Relaxed crystal structures

AlSb (F-43m), relaxed in PBE:
{"group": "F-43m", "cell": {"a": 6.226}, "sites": [["Al", "4a", 0, 0, 0], ["Sb", "4c", 0.25, 0.25, 0.25]]}
